Relaxed structures from a DFT study of an O vacancy near the interface of amorphous SiO2 on monolayer MoS2

They can include metastable forms and reference structures, such as a clean host or a free molecule. Learned potentials proposed many of the starting structures, and made any amorphous part.

A reaction's end (H9Mo16O85S32Si41, net moment 1 μB), relaxed in r2SCAN+rVV10 under constraints:
183
Lattice="12.6898 0 0 0 10.9897 0 0 0 22.2049" pbc="T T T"
S 4.848 2.501 1.546
S 1.651 2.498 1.631
S 8.002 2.498 1.555
S 11.19 2.493 1.574
S 0.087 5.236 1.595
S 3.231 5.228 1.611
S 6.413 5.235 1.582
S 9.588 5.237 1.583
S 1.674 7.971 1.63
S 4.827 7.964 1.589
S 7.999 7.986 1.582
S 11.176 7.986 1.573
S 0.078 10.746 1.593
S 3.248 10.703 1.55
S 6.416 10.722 1.567
S 9.589 10.726 1.562
Mo 3.287 1.547 3.07
Mo 6.422 1.575 3.113
Mo 9.578 1.576 3.106
Mo 4.828 4.314 3.145
Mo 8.004 4.317 3.134
Mo 11.169 4.332 3.131
Mo 0.063 7.074 3.144
Mo 6.425 7.063 3.139
Mo 9.586 7.072 3.134
Mo 1.661 9.825 3.148
Mo 4.832 9.808 3.129
Mo 8.004 9.817 3.13
Mo 11.174 9.821 3.129
Mo 0.056 1.579 3.175
Mo 1.646 4.329 3.19
Mo 3.252 7.054 3.167
S 4.829 2.47 4.676
S 7.998 2.482 4.678
S 11.123 2.506 4.663
S 3.261 5.229 4.726
S 6.423 5.229 4.695
S 9.582 5.241 4.695
S 0.045 5.262 4.707
S 1.655 7.991 4.711
S 4.847 7.981 4.691
S 8.005 7.99 4.696
S 11.165 7.998 4.686
S 0.065 10.715 4.698
S 3.253 10.747 4.68
S 6.417 10.739 4.675
S 9.584 10.746 4.679
S 1.547 2.541 4.861
H 0.686 3.026 5.852
H 4.958 8.729 6.996
H 11.289 0.991 7.135
O 12.145 1.426 7.214
H 12.216 6.829 7.291
O 4.789 9.569 7.434
H 10.447 8.353 7.594
O 9.869 9.134 7.579
O 11.545 4.049 7.697
O 11.392 6.721 7.777
O 7.409 9.911 7.954
Si 12.341 2.708 8.19
Si 5.885 10.184 8.447
O 5.482 0.754 8.598
Si 11.213 5.344 8.64
Si 8.656 9.125 8.644
O 3.295 2.276 8.799
O 9.677 5.36 9.147
O 8.281 7.606 9.067
Si 1.751 2.479 9.24
Si 4.768 1.932 9.428
O 5.733 3.216 9.362
O 6.956 5.418 9.419
O 11.674 2.356 9.666
Si 8.364 6.147 9.725
O 1.209 1.031 9.848
O 12.31 5.27 9.824
O 5.838 9.497 9.91
O 9.04 9.893 10.011
Si 5.827 4.579 10.216
O 4.365 5.255 10.205
O 1.632 3.603 10.437
O 11.468 10.834 10.422
Si 12.4 1.159 10.501
O 1.96 6.195 10.463
O 4.022 7.76 10.633
Si 0.9 5.013 10.77
O 4.637 1.635 11.017
Si 3.468 6.315 11.019
Si 9.945 10.765 10.988
O 9.349 1.295 11.078
Si 4.807 9.072 11.061
O 8.447 6.118 11.343
O 3.701 10.23 11.295
O 6.154 4.431 11.805
O 12.666 1.574 12.048
O 10.87 6.052 12.006
Si 3.994 0.621 12.093
O 9.442 3.727 12.155
Si 8.879 2.215 12.33
Si 9.452 5.351 12.34
O 7.255 2.22 12.391
O 0.507 5.133 12.352
O 5.687 8.846 12.408
O 9.938 10.137 12.49
O 1.014 10.2 12.515
O 2.627 1.28 12.636
O 3.477 6.093 12.636
O 0.102 7.741 12.764
Si 1.112 0.791 12.897
Si 12.172 6.259 12.939
Si 6.331 3.389 13.021
O 5.032 0.225 13.281
Si 0.982 8.894 13.461
Si 6.022 9.954 13.549
O 7.548 10.447 13.514
O 9.358 1.408 13.671
O 4.92 2.891 13.658
O 2.506 8.345 13.652
Si 9.111 10.781 13.741
O 9.15 5.675 13.886
Si 3.08 6.865 14.005
O 7.138 4.015 14.291
O 0.774 0.997 14.452
O 11.671 6.137 14.478
O 1.883 6.139 14.854
O 4.418 6.973 14.924
O 0.372 9.394 14.893
O 5.768 9.274 14.983
Si 10.151 6.146 15.062
O 9.628 10.171 15.125
Si 4.321 2.955 15.17
O 3.095 3.974 15.181
O 9.534 7.566 15.528
Si 0.557 10.852 15.585
O 3.8 1.515 15.684
Si 7.028 3.78 15.893
Si 2.076 4.952 15.949
Si 5.077 8.11 15.863
O 5.458 3.511 16.194
Si 9.5 9.014 16.239
O 10.167 5.099 16.294
O 11.995 0.345 16.439
O 7.878 2.468 16.356
O 0.78 4.072 16.418
O 1.878 10.843 16.511
O 3.92 8.817 16.748
O 7.609 5.027 16.76
O 6.201 7.545 16.905
Si 2.943 0.986 16.951
O 8.128 9.289 17.083
O 10.794 9.035 17.186
O 2.704 5.582 17.312
Si 9.079 5.025 17.492
O 9.867 1.244 17.571
O 2.18 2.216 17.668
Si 11.428 0.962 17.812
Si 8.609 2.213 17.794
Si 0.879 3.192 17.806
O 3.936 0.244 17.984
Si 6.948 8.561 17.952
O 12.25 2.325 18.143
Si 4.127 9.629 18.139
O 9.175 3.646 18.329
O 9.389 6.268 18.449
O 5.721 9.484 18.535
O 0.278 8.649 18.597
H 6.999 0.908 18.696
Si 11.446 9.212 18.653
O 7.575 1.65 18.9
Si 2.366 5.398 18.905
O 1.211 4.24 18.997
O 11.543 10.813 18.971
O 2.99 9.069 19.138
O 7.699 7.98 19.261
H 4.176 4.212 19.478
Si 1.574 8.357 19.547
O 1.827 6.762 19.551
Si 9.174 7.371 19.614
O 10.413 8.427 19.64
O 3.699 5.005 19.733
O 1.094 8.925 20.976
O 9.167 6.725 21.089
H 8.456 6.123 21.32
H 1.58 8.685 21.773

A reaction's end (H9Mo16O85S32Si41, net moment 1 μB), relaxed in r2SCAN+rVV10:
183
Lattice="12.6898 0 0 0 10.9897 0 0 0 22.2049" pbc="T T T"
S 1.462 2.566 1.616
S 4.635 2.566 1.616
S 7.804 2.568 1.614
S 10.981 2.566 1.615
S 3.052 5.308 1.617
S 6.226 5.31 1.621
S 9.386 5.306 1.634
S 12.566 5.313 1.619
S 1.47 8.057 1.646
S 4.64 8.058 1.625
S 7.808 8.063 1.624
S 10.982 8.066 1.622
S 3.048 10.808 1.615
S 6.224 10.806 1.616
S 9.395 10.802 1.619
S 12.566 10.807 1.619
Mo 3.048 1.649 3.168
Mo 6.221 1.65 3.167
Mo 9.385 1.648 3.161
Mo 12.568 1.645 3.169
Mo 1.464 4.395 3.172
Mo 4.637 4.394 3.172
Mo 7.805 4.391 3.18
Mo 10.979 4.4 3.172
Mo 3.053 7.133 3.177
Mo 6.231 7.138 3.175
Mo 9.394 7.146 3.174
Mo 12.56 7.143 3.172
Mo 1.463 9.902 3.177
Mo 4.635 9.899 3.17
Mo 7.805 9.892 3.176
Mo 10.984 9.895 3.178
S 1.465 2.564 4.723
S 4.636 2.562 4.724
S 7.805 2.559 4.727
S 10.973 2.565 4.7
S 3.051 5.303 4.727
S 6.222 5.309 4.73
S 9.393 5.314 4.73
S 12.566 5.314 4.728
S 1.464 8.061 4.726
S 4.641 8.056 4.712
S 7.812 8.058 4.729
S 10.984 8.06 4.721
S 3.049 10.815 4.723
S 6.222 10.815 4.719
S 9.392 10.814 4.724
S 12.568 10.811 4.732
H 4.691 9.028 6.716
H 9.643 1.069 6.893
H 11.819 6.452 6.974
H 12.365 1.787 7.163
O 4.66 9.698 7.416
H 10.473 8.21 7.638
O 9.93 9.017 7.639
O 9.849 1.499 7.733
O 11.093 3.936 7.678
O 11.361 6.566 7.82
O 7.37 9.651 7.765
Si 11.222 2.333 7.905
Si 5.913 10.038 8.345
Si 8.642 9.057 8.589
O 5.776 0.635 8.72
Si 11.089 5.204 8.67
O 8.342 7.606 9.244
O 3.515 1.952 9.377
O 9.633 5.321 9.367
O 11.58 2.233 9.521
O 5.9 3.153 9.5
Si 5.132 1.764 9.63
O 6.905 5.486 9.556
O 1.111 0.894 9.74
O 5.84 9.205 9.744
O 12.258 5.01 9.792
O 8.832 10.059 9.849
Si 8.343 6.15 9.887
Si 2.188 1.98 10.242
O 4.315 5.104 10.21
Si 12.267 1.05 10.329
Si 5.831 4.556 10.305
O 1.917 6 10.439
O 11.35 10.722 10.362
O 1.574 3.408 10.569
O 3.957 7.629 10.698
Si 0.823 4.856 10.764
Si 4.844 8.921 10.95
Si 9.794 10.775 10.88
O 9.362 1.349 11.049
Si 3.412 6.163 11.021
O 3.797 10.172 11.081
O 5.153 1.409 11.23
O 8.407 6.071 11.514
O 2.594 1.307 11.899
O 12.62 1.431 11.905
O 6.062 4.455 11.91
Si 4.121 0.461 11.991
O 10.887 6.145 12.03
O 9.635 3.724 12.179
Si 8.982 2.252 12.34
O 0.451 5.037 12.347
O 5.713 8.854 12.323
Si 9.53 5.341 12.407
O 1.223 10.102 12.35
O 9.691 10.082 12.351
O 7.376 2.362 12.451
O 3.428 5.94 12.638
Si 1.136 0.686 12.657
O 0.242 7.683 12.712
Si 12.218 6.248 12.938
Si 6.39 3.444 13.119
O 4.699 0.003 13.412
Si 1.134 8.834 13.379
O 7.37 10.625 13.492
O 9.416 1.351 13.637
O 2.635 8.267 13.624
Si 5.941 9.895 13.553
Si 8.987 10.762 13.658
O 5.047 2.802 13.788
O 9.297 5.554 13.979
Si 3.144 6.761 14.007
O 1.177 0.971 14.218
O 7.159 4.151 14.358
O 11.776 6.172 14.495
O 0.5 9.459 14.739
O 1.954 6.1 14.905
O 4.505 6.852 14.891
O 5.85 9.124 14.942
O 9.507 10.048 14.983
Si 10.278 6.093 15.137
O 3.221 3.964 15.244
Si 4.467 2.967 15.309
Si 0.774 10.904 15.428
O 9.585 7.478 15.59
O 3.993 1.528 15.849
Si 5.155 7.981 15.854
Si 7.143 3.845 15.956
Si 2.182 4.926 16.014
O 12.201 0.507 16.188
Si 9.526 8.976 16.184
O 7.96 2.477 16.294
O 5.579 3.599 16.302
O 0.901 4.017 16.436
O 10.372 5.068 16.378
O 2.045 10.819 16.394
O 4.006 8.71 16.725
O 7.813 5.025 16.84
O 6.297 7.429 16.871
Si 3.061 0.925 17.024
O 10.909 9.13 16.988
O 8.189 9.227 17.085
O 9.984 1.157 17.315
O 2.777 5.564 17.383
Si 11.549 0.959 17.61
Si 9.281 4.932 17.577
O 2.211 2.1 17.722
Si 8.739 2.108 17.685
Si 0.956 3.137 17.827
Si 7.035 8.435 17.942
O 3.988 0.098 18.044
O 12.275 2.333 18.066
Si 4.195 9.48 18.152
O 9.345 3.49 18.296
O 0.369 8.587 18.445
Si 11.559 9.21 18.474
O 5.789 9.323 18.538
H 7.121 0.782 18.571
O 9.605 6.092 18.622
O 11.729 10.809 18.749
O 7.761 1.463 18.787
O 1.274 4.168 19.026
Si 2.4 5.354 18.969
O 3.049 8.888 19.112
O 7.819 7.815 19.2
O 10.489 8.466 19.435
Si 1.578 8.286 19.513
O 1.749 6.681 19.599
Si 9.329 7.339 19.62
O 3.776 4.947 19.702
H 3.802 4.896 20.661
O 1.049 8.952 20.87
O 9.414 6.942 21.163
H 8.901 6.23 21.554
H 1.353 8.666 21.745

A reaction's end (H9Mo16O85S32Si41, net moment 1 μB), relaxed in r2SCAN+rVV10:
183
Lattice="12.6898 0 0 0 10.9897 0 0 0 22.2049" pbc="T T T"
S 4.003 0.142 1.546
S 7.174 0.141 1.515
S 10.341 0.141 1.492
S 2.424 2.89 1.545
S 5.597 2.887 1.526
S 8.777 2.881 1.515
S 11.966 2.882 1.529
S 0.853 5.646 1.53
S 4.012 5.638 1.535
S 7.18 5.622 1.522
S 10.366 5.622 1.513
S 5.594 8.385 1.525
S 8.773 8.386 1.508
S 11.934 8.353 1.507
S 0.851 0.14 1.579
S 2.439 8.399 1.583
Mo 11.905 10.184 3.023
Mo 0.856 1.982 3.123
Mo 4.023 1.979 3.094
Mo 7.19 1.97 3.076
Mo 10.366 1.97 3.072
Mo 2.433 4.729 3.096
Mo 5.601 4.716 3.085
Mo 8.778 4.711 3.07
Mo 11.949 4.725 3.073
Mo 0.835 7.471 3.099
Mo 4.025 7.463 3.1
Mo 7.194 7.463 3.062
Mo 10.351 7.455 3.068
Mo 2.446 10.231 3.141
Mo 5.606 10.219 3.087
Mo 8.761 10.212 3.065
S 7.196 0.142 4.638
S 10.354 0.129 4.609
S 5.615 2.889 4.645
S 8.78 2.883 4.63
S 11.934 2.915 4.619
S 0.832 5.639 4.65
S 7.198 5.634 4.628
S 10.353 5.63 4.628
S 5.628 8.374 4.628
S 8.767 8.377 4.618
S 11.926 8.386 4.633
S 4.05 0.158 4.66
S 2.445 2.911 4.658
S 4.027 5.633 4.652
S 2.432 8.369 4.665
S 0.942 0.2 4.8
H 1.764 0.689 5.81
H 11.037 0.937 6.946
H 4.789 8.629 6.944
O 11.897 1.335 7.133
H 11.966 6.713 7.338
O 4.544 9.429 7.419
O 11.291 3.932 7.702
H 10.215 8.276 7.677
O 9.635 9.055 7.678
O 11.146 6.609 7.833
O 7.145 9.778 7.995
Si 12.068 2.57 8.171
Si 5.613 10.039 8.469
O 5.197 0.604 8.637
Si 10.951 5.212 8.661
Si 8.389 8.996 8.701
O 3.012 2.121 8.815
O 8.016 7.463 9.075
Si 1.462 2.325 9.245
O 9.41 5.22 9.154
O 5.447 3.073 9.38
O 6.69 5.269 9.429
Si 4.481 1.79 9.456
O 11.378 2.172 9.626
Si 8.096 6.003 9.734
O 0.919 0.866 9.833
O 12.027 5.104 9.861
O 5.539 9.325 9.916
O 8.723 9.734 10.098
Si 5.558 4.438 10.23
O 4.101 5.126 10.225
O 11.176 10.664 10.438
Si 12.108 0.992 10.482
O 1.345 3.431 10.46
O 1.681 6.024 10.485
O 3.711 7.623 10.676
Si 0.621 4.844 10.798
O 4.345 1.508 11.046
Si 3.185 6.164 11.045
Si 9.665 10.611 11.037
O 9.087 1.148 11.122
Si 4.517 8.929 11.084
O 3.424 10.099 11.312
O 8.176 5.973 11.353
O 5.888 4.286 11.818
O 12.38 1.418 12.028
O 10.594 5.899 12.026
Si 3.709 0.485 12.12
O 9.162 3.583 12.189
O 6.979 2.071 12.412
Si 8.604 2.07 12.367
O 0.23 4.969 12.38
Si 9.173 5.208 12.36
O 5.409 8.711 12.425
O 0.731 10.045 12.522
O 9.675 10 12.546
O 2.335 1.128 12.666
O 3.194 5.934 12.66
O 12.519 7.581 12.773
Si 0.813 0.639 12.897
Si 6.057 3.245 13.036
Si 11.896 6.102 12.958
O 4.755 0.086 13.301
Si 0.699 8.74 13.47
Si 5.742 9.814 13.573
O 7.271 10.298 13.552
O 9.071 1.268 13.716
O 4.643 2.75 13.666
O 2.223 8.194 13.67
Si 8.833 10.64 13.789
O 8.867 5.544 13.902
Si 2.796 6.714 14.025
O 6.861 3.87 14.308
O 0.443 0.845 14.448
O 11.391 5.989 14.497
O 1.601 5.989 14.878
O 4.137 6.822 14.94
O 0.078 9.238 14.898
O 5.474 9.132 15.003
Si 9.871 6.005 15.08
Si 4.038 2.812 15.176
O 2.79 3.803 15.171
O 9.346 10.035 15.178
O 9.262 7.427 15.549
Si 0.268 10.698 15.587
O 3.542 1.365 15.696
Si 6.739 3.644 15.91
Si 4.791 7.96 15.88
Si 1.792 4.787 15.957
O 5.163 3.391 16.2
O 9.882 4.957 16.311
Si 9.225 8.865 16.279
O 7.575 2.325 16.382
O 0.488 3.922 16.435
O 11.729 0.175 16.481
O 1.614 10.687 16.476
O 7.325 4.888 16.779
O 3.63 8.654 16.771
Si 2.665 0.829 16.945
O 5.917 7.396 16.92
O 7.851 9.131 17.125
O 10.515 8.872 17.235
O 2.448 5.392 17.317
Si 8.796 4.884 17.51
O 9.586 1.105 17.567
O 1.887 2.05 17.66
Si 11.14 0.809 17.836
Si 8.327 2.069 17.81
Si 0.594 3.032 17.817
O 3.644 0.088 17.992
Si 6.658 8.405 17.976
O 11.966 2.17 18.166
Si 3.839 9.475 18.156
O 8.893 3.502 18.343
O 9.105 6.129 18.465
O 5.433 9.334 18.553
H 6.736 0.752 18.723
O 12.661 8.503 18.713
Si 11.139 9.063 18.713
O 7.309 1.497 18.925
Si 2.101 5.226 18.91
O 0.944 4.071 19.011
O 11.227 10.67 19.009
O 2.706 8.923 19.165
O 7.387 7.813 19.292
H 3.914 4.055 19.501
O 1.556 6.598 19.528
Si 8.864 7.209 19.648
Si 1.307 8.19 19.595
O 10.095 8.278 19.691
O 3.429 4.845 19.751
O 8.837 6.538 21.11
O 0.913 8.697 21.073
H 8.049 6.066 21.396
H 1.599 8.691 21.752

A reaction's end (H9Mo16O85S32Si41, net moment 1 μB), relaxed in r2SCAN+rVV10:
183
Lattice="12.6898 0 0 0 10.9897 0 0 0 22.2049" pbc="T T T"
S 0.833 0.163 1.603
S 4.005 0.165 1.588
S 7.185 0.161 1.591
S 10.359 0.159 1.604
S 2.415 2.916 1.592
S 5.598 2.91 1.582
S 8.776 2.903 1.585
S 11.941 2.909 1.597
S 0.835 5.663 1.599
S 4.003 5.656 1.59
S 7.18 5.651 1.583
S 10.367 5.657 1.59
S 2.426 8.407 1.622
S 5.595 8.408 1.584
S 8.778 8.418 1.588
S 11.938 8.408 1.606
Mo 4.011 2 3.138
Mo 7.184 1.995 3.142
Mo 5.594 4.739 3.141
Mo 8.773 4.738 3.135
Mo 4.017 7.483 3.149
Mo 7.19 7.489 3.129
Mo 10.352 7.488 3.15
Mo 5.595 10.242 3.146
Mo 0.837 1.995 3.156
Mo 10.355 1.995 3.155
Mo 2.423 4.744 3.154
Mo 11.941 4.741 3.153
Mo 0.832 7.489 3.163
Mo 2.426 10.248 3.159
Mo 8.767 10.236 3.155
Mo 11.942 10.236 3.166
S 0.84 0.168 4.722
S 4.014 0.182 4.698
S 7.177 0.169 4.707
S 10.35 0.163 4.715
S 2.43 2.91 4.706
S 5.597 2.911 4.699
S 8.763 2.918 4.699
S 11.942 2.909 4.71
S 0.834 5.656 4.718
S 4.016 5.654 4.706
S 7.186 5.657 4.69
S 10.345 5.653 4.697
S 2.431 8.407 4.711
S 5.612 8.398 4.685
S 8.758 8.396 4.7
S 11.932 8.399 4.721
H 4.547 8.806 6.955
H 9.343 0.706 7.311
O 4.519 9.681 7.35
H 11.795 6.654 7.354
O 10.688 3.895 7.648
O 9.349 1.572 7.736
H 10.198 8.275 7.692
O 9.665 9.087 7.725
H 1.143 2.82 7.79
O 10.947 6.562 7.803
Si 10.802 2.291 7.919
O 7.158 9.747 7.929
Si 5.649 10.045 8.447
Si 10.725 5.173 8.646
Si 8.391 9.038 8.716
O 5.435 0.609 8.811
O 3.199 2.008 8.955
Si 1.624 2.301 9.081
O 8.024 7.534 9.163
O 9.269 5.258 9.329
O 0.854 0.896 9.46
O 11.31 2.199 9.484
O 5.557 3.114 9.481
O 6.556 5.448 9.541
Si 4.667 1.781 9.591
O 11.946 5.019 9.689
O 5.497 9.129 9.769
Si 7.993 6.102 9.866
O 8.667 9.856 10.078
Si 12.123 1.02 10.248
O 4.007 5.075 10.248
O 1.274 3.38 10.265
Si 5.508 4.494 10.311
O 11.165 10.701 10.286
O 1.593 5.978 10.387
Si 0.535 4.774 10.636
O 3.601 7.605 10.706
Si 3.069 6.133 11.02
Si 4.513 8.874 11.008
Si 9.688 10.691 10.973
O 9.129 1.227 11.101
O 4.519 1.524 11.183
O 3.516 10.131 11.218
O 8.076 6.052 11.486
O 12.489 1.397 11.787
O 5.824 4.351 11.9
O 10.548 5.96 11.985
Si 3.778 0.455 12.134
O 9.164 3.632 12.173
O 0.142 4.884 12.225
O 5.45 8.685 12.323
O 6.995 2.128 12.4
Si 8.617 2.116 12.354
Si 9.148 5.25 12.385
O 0.757 9.995 12.408
O 9.746 10.065 12.479
O 2.366 1.076 12.602
O 3.052 5.89 12.631
Si 0.826 0.599 12.747
O 12.577 7.517 12.699
Si 11.899 6.06 12.867
Si 6.063 3.268 13.068
Si 0.704 8.716 13.396
O 7.31 10.279 13.447
O 4.748 10.98 13.35
Si 5.795 9.745 13.508
O 9.071 1.286 13.693
O 4.68 2.732 13.73
O 2.224 8.187 13.673
Si 8.864 10.651 13.724
O 8.914 5.508 13.951
Si 2.765 6.689 14.008
O 0.361 0.833 14.272
O 6.889 3.887 14.329
O 11.453 5.927 14.426
O 0.031 9.247 14.789
O 1.594 5.976 14.899
O 4.147 6.763 14.867
O 5.598 8.999 14.916
Si 9.962 5.98 15.079
O 9.359 10.022 15.111
Si 4.092 2.834 15.24
O 2.834 3.814 15.234
O 9.376 7.418 15.52
Si 0.255 10.718 15.453
O 3.623 1.383 15.755
Si 4.834 7.889 15.802
Si 6.795 3.66 15.93
Si 1.804 4.791 15.988
O 5.219 3.44 16.249
Si 9.263 8.861 16.226
O 9.997 4.967 16.338
O 1.644 10.693 16.274
O 11.776 0.212 16.418
O 7.61 2.321 16.381
O 0.509 3.908 16.447
O 3.675 8.633 16.655
O 7.429 4.886 16.79
Si 2.661 0.784 16.904
O 5.929 7.321 16.874
O 7.867 9.078 17.049
O 10.541 8.915 17.198
O 2.43 5.416 17.354
O 9.601 1.042 17.534
Si 8.897 4.861 17.524
O 1.849 1.968 17.641
Si 11.168 0.793 17.79
Si 8.374 2.044 17.796
Si 0.599 2.996 17.813
Si 6.679 8.351 17.906
O 3.574 10.984 17.973
O 11.943 2.175 18.147
Si 3.849 9.392 18.079
O 8.985 3.459 18.324
O 9.191 6.079 18.518
O 5.447 9.281 18.474
H 6.794 0.74 18.741
O 12.68 8.457 18.685
Si 11.173 9.059 18.677
O 7.358 1.496 18.927
Si 2.095 5.196 18.943
O 0.978 4.004 19.024
O 11.303 10.662 18.965
O 2.741 8.761 19.07
O 7.417 7.771 19.222
H 3.972 4.098 19.476
O 1.496 6.528 19.602
Si 8.896 7.211 19.636
Si 1.318 8.133 19.576
O 10.113 8.296 19.653
O 3.44 4.841 19.769
O 0.963 8.736 21.029
O 8.843 6.62 21.133
H 8.057 6.145 21.421
H 1.629 8.686 21.725

A reaction's end (H9Mo16O85S32Si41, net moment 1 μB), relaxed in r2SCAN+rVV10:
183
Lattice="12.6898 0 0 0 10.9897 0 0 0 22.2049" pbc="T T T"
S 0.914 0.116 1.548
S 4.087 0.078 1.49
S 7.263 0.096 1.505
S 10.442 0.098 1.521
S 8.859 2.85 1.502
S 5.697 2.86 1.485
S 12.035 2.852 1.524
S 0.931 5.606 1.541
S 4.07 5.588 1.549
S 7.249 5.585 1.524
S 10.439 5.604 1.515
S 5.67 8.33 1.516
S 8.852 8.35 1.514
S 12.012 8.351 1.543
S 2.495 2.862 1.573
S 2.508 8.347 1.562
Mo 4.135 1.912 3.008
Mo 0.905 1.943 3.121
Mo 7.27 1.936 3.056
Mo 10.43 1.938 3.069
Mo 2.49 4.693 3.135
Mo 5.668 4.673 3.084
Mo 8.852 4.677 3.066
Mo 12.015 4.695 3.073
Mo 0.907 7.439 3.098
Mo 4.094 7.422 3.094
Mo 7.268 7.425 3.063
Mo 10.425 7.43 3.082
Mo 2.505 10.191 3.096
Mo 5.675 10.171 3.063
Mo 8.843 10.173 3.071
Mo 12.018 10.182 3.097
S 4.103 0.125 4.617
S 7.256 0.107 4.618
S 10.411 0.105 4.627
S 5.674 2.833 4.616
S 8.842 2.849 4.624
S 11.99 2.877 4.616
S 7.267 5.593 4.625
S 10.42 5.596 4.631
S 5.695 8.342 4.62
S 8.835 8.343 4.628
S 0.916 0.096 4.659
S 0.886 5.622 4.658
S 4.106 5.601 4.662
S 12.002 8.348 4.653
S 2.506 8.355 4.651
S 2.401 2.904 4.805
H 1.53 3.394 5.778
H 4.823 8.64 6.912
H 10.953 0.902 7.056
O 11.804 1.347 7.149
H 11.953 6.769 7.39
O 4.54 9.414 7.408
O 11.252 3.953 7.706
H 10.184 8.295 7.688
O 9.61 9.079 7.696
O 11.108 6.634 7.831
O 7.125 9.811 8.007
Si 12.013 2.583 8.176
Si 5.583 10.054 8.463
O 5.146 0.615 8.62
Si 10.914 5.237 8.66
Si 8.358 9.016 8.713
O 2.972 2.148 8.805
O 7.974 7.481 9.073
Si 1.422 2.342 9.236
O 9.373 5.242 9.15
Si 4.44 1.802 9.445
O 5.414 3.081 9.376
O 6.653 5.282 9.427
O 11.343 2.2 9.644
Si 8.057 6.021 9.732
O 0.883 0.886 9.834
O 11.996 5.138 9.856
O 5.507 9.353 9.916
O 8.696 9.739 10.117
Si 5.524 4.445 10.228
O 4.064 5.128 10.225
O 1.305 3.454 10.447
O 11.145 10.686 10.441
Si 12.076 1.015 10.491
O 1.652 6.045 10.485
O 3.698 7.628 10.671
Si 0.588 4.867 10.792
O 4.303 1.512 11.034
Si 3.158 6.176 11.044
Si 9.637 10.626 11.047
O 9.054 1.161 11.128
Si 4.491 8.94 11.083
O 3.388 10.1 11.319
O 8.139 5.99 11.351
O 5.857 4.295 11.815
O 12.351 1.436 12.037
O 10.558 5.913 12.023
Si 3.676 0.492 12.116
O 9.124 3.599 12.189
O 6.945 2.082 12.414
Si 8.569 2.084 12.37
O 0.196 4.987 12.375
Si 9.136 5.224 12.358
O 5.386 8.724 12.422
O 0.695 10.06 12.525
O 9.656 10.02 12.558
O 2.306 1.137 12.668
O 3.164 5.948 12.66
O 12.482 7.597 12.773
Si 0.783 0.652 12.903
Si 6.024 3.257 13.035
Si 11.861 6.117 12.955
O 4.729 0.1 13.293
Si 0.664 8.754 13.471
Si 5.716 9.828 13.569
O 7.246 10.312 13.552
O 9.039 1.287 13.721
O 4.609 2.762 13.664
O 2.189 8.206 13.669
Si 8.806 10.658 13.797
O 8.83 5.564 13.9
Si 2.765 6.727 14.025
O 6.827 3.882 14.308
O 0.418 0.857 14.454
O 11.357 6 14.494
O 1.571 6.001 14.878
O 4.107 6.838 14.939
O 0.046 9.251 14.901
O 5.445 9.147 15
Si 9.836 6.02 15.077
Si 4.005 2.82 15.174
O 2.759 3.815 15.171
O 9.315 10.054 15.187
O 9.234 7.444 15.549
Si 0.237 10.709 15.591
O 3.507 1.374 15.693
Si 6.706 3.654 15.91
Si 4.763 7.976 15.878
Si 1.762 4.799 15.957
O 5.131 3.397 16.199
O 9.846 4.97 16.305
Si 9.197 8.879 16.284
O 7.546 2.338 16.382
O 0.458 3.935 16.436
O 11.697 0.189 16.483
O 1.581 10.697 16.484
O 7.29 4.899 16.779
O 3.603 8.67 16.77
Si 2.634 0.84 16.946
O 5.889 7.411 16.918
O 7.825 9.142 17.133
O 10.491 8.883 17.237
O 2.419 5.405 17.316
Si 8.762 4.898 17.507
O 9.555 1.119 17.573
O 1.857 2.063 17.66
Si 11.109 0.822 17.839
Si 8.296 2.083 17.811
Si 0.565 3.045 17.817
O 3.617 0.102 17.992
Si 6.629 8.416 17.98
O 11.936 2.183 18.168
Si 3.812 9.49 18.156
O 8.862 3.517 18.342
O 9.074 6.145 18.459
O 5.405 9.347 18.555
H 6.706 0.767 18.728
O 12.632 8.515 18.727
Si 11.11 9.076 18.717
O 7.276 1.514 18.927
Si 2.074 5.237 18.909
O 0.916 4.084 19.011
O 11.197 10.683 19.012
O 2.678 8.935 19.163
O 7.355 7.82 19.296
H 3.886 4.062 19.499
O 1.532 6.609 19.529
Si 8.835 7.219 19.648
Si 1.283 8.201 19.599
O 3.403 4.854 19.747
O 10.062 8.292 19.692
O 8.819 6.542 21.106
O 0.902 8.703 21.083
H 8.043 6.051 21.392
H 1.596 8.683 21.754
